Relaxed point defects in CuYO2 (R-3m)

Each is one defect in a periodic cell, named by the atoms that it adds and removes. Nearby atoms may have rearranged, and its site needn't be the most stable one. Unless it was free, the lattice is the bulk crystal's, which may come from another functional.

One interstitial O atom (Cu3O7Y3, net moment 2 μB), relaxed in r2SCAN with the lattice free:
13
Lattice="-5.3132 3.0766 -0.0295 10.6269 0.0009 0.0008 10.6266 2.1062 -5.7029" pbc="T T T"
O 7.195 1.952 -3.918
O 10.627 1.953 -3.918
O 14.225 2.149 -3.913
Y 7.145 4.072 -3.018
Y 10.677 4.073 -3.017
Y 8.911 1.005 -2.621
O 1.692 2.973 -1.886
O 5.504 2.974 -1.886
O 8.911 3.223 -1.898
O 8.911 1.043 -0.265
Cu -1.715 3.008 -0.072
Cu 1.976 3.044 -0.071
Cu 5.22 3.045 -0.07
